Relaxed surfaces of ScHf3C4 (R-3m)

Miller indices refer to the conventional cell with roughly a = 3.3 Å, c = 32.3 Å. A slab's termination, or an adsorbate's site, needn't be the most stable one. Unless it was free, the lattice is the bulk crystal's, which may come from another functional.

A (01-18) slab (20 C, 15 Hf and 5 Sc atoms), relaxed in r2SCAN:
40
Lattice="3.2854 0 0 0 13.1592 0 0 0 24.3702" pbc="T T F"
C 0 3.224 7.51
C 0 9.923 7.549
C 0 13.138 7.533
Hf 1.643 1.684 7.597
Sc 1.643 4.956 7.551
C 0 6.709 7.56
Hf 1.643 8.244 7.605
Hf 1.643 11.538 7.609
C 1.643 1.623 9.798
Hf 0 6.578 9.844
C 1.643 8.267 9.843
C 1.643 11.525 9.832
Hf 0 0.051 9.901
Sc 0 3.317 9.857
C 1.643 5.015 9.872
Hf 0 9.904 9.891
C 0 13.138 12.148
Sc 1.643 1.675 12.185
C 0 3.372 12.222
Hf 1.643 4.939 12.153
C 0 6.629 12.191
Hf 1.643 8.255 12.185
C 0 9.881 12.179
Hf 1.643 11.572 12.217
Sc 0 0.034 14.513
Hf 0 3.3 14.469
C 1.643 4.985 14.539
Hf 0 6.606 14.479
C 1.643 8.243 14.527
Hf 0 9.932 14.526
C 1.643 11.496 14.498
C 1.643 1.728 14.572
Hf 1.643 1.667 16.773
C 0 3.372 16.838
Hf 1.643 4.972 16.761
C 0 6.587 16.821
Hf 1.643 8.266 16.765
C 0 9.801 16.81
Sc 1.643 11.554 16.819
C 0 0.127 16.86

A (0 1 -1 11) slab (40 C, 30 Hf and 10 Sc atoms), relaxed in r2SCAN:
80
Lattice="6.5708 0 0 1.6427 14.9811 0 0 0 25.2098" pbc="T T F"
Sc 6.571 0.416 7.498
C 1.526 1.897 7.816
C 5.045 1.897 7.815
Hf 3.285 3.244 8.081
Hf 6.571 3.396 8.119
C 1.652 4.976 8.318
C 4.919 4.977 8.32
Hf 3.285 6.509 8.628
Hf 6.571 6.533 8.64
C 1.646 8.097 8.794
C 4.924 8.1 8.793
Hf 3.287 9.742 9.113
Hf 6.569 9.746 9.113
C 1.641 11.276 9.241
C 4.928 11.263 9.237
Sc 3.302 12.949 9.57
Sc 6.554 12.951 9.567
C 1.642 14.639 9.601
C 4.928 14.59 9.859
Hf 1.666 1.243 9.988
Hf 4.905 1.244 9.989
C 3.285 2.892 10.265
C 6.57 2.934 10.331
Hf 1.647 4.531 10.623
Hf 4.923 4.531 10.623
C 3.285 6.134 10.835
C 6.571 6.144 10.826
Hf 1.642 7.792 11.145
Hf 4.929 7.79 11.145
C 3.286 9.357 11.282
C 6.57 9.352 11.281
Sc 1.642 11.01 11.589
Sc 4.928 11.008 11.587
C 3.272 12.687 11.852
C 6.585 12.687 11.853
Hf 1.643 14.243 12.048
Hf 4.928 14.254 12.052
C 1.632 0.922 12.33
C 4.939 0.923 12.329
Hf 3.286 2.548 12.629
Hf 6.571 2.526 12.581
C 1.653 4.152 12.88
C 4.918 4.152 12.881
Hf 3.285 5.812 13.161
Hf 6.571 5.801 13.157
C 1.656 7.368 13.358
C 4.914 7.368 13.357
Sc 3.286 9.045 13.62
Sc 6.571 9.048 13.623
C 1.642 10.699 13.928
C 4.929 10.703 13.929
Hf 3.286 12.264 14.065
Hf 6.57 12.265 14.064
C 1.643 13.921 14.375
C 4.928 13.911 14.384
Hf 1.638 0.544 14.587
Hf 4.933 0.543 14.586
C 3.286 2.14 14.879
C 6.571 2.182 14.944
Hf 1.619 3.831 15.222
Hf 4.951 3.831 15.221
C 6.571 5.466 15.351
C 3.286 5.417 15.609
Sc 1.626 7.107 15.64
Sc 4.945 7.105 15.642
C 3.287 8.78 15.969
C 6.571 8.793 15.973
Hf 1.641 10.313 16.097
Hf 4.93 10.31 16.097
C 3.282 11.958 16.416
C 6.575 11.955 16.417
Hf 1.643 13.547 16.581
Hf 4.928 13.522 16.57
C 1.633 0.098 16.892
C 4.937 0.098 16.89
Hf 3.285 1.678 17.09
Hf 6.571 1.83 17.129
C 1.759 3.177 17.394
C 4.811 3.177 17.395
Sc 3.286 4.658 17.712
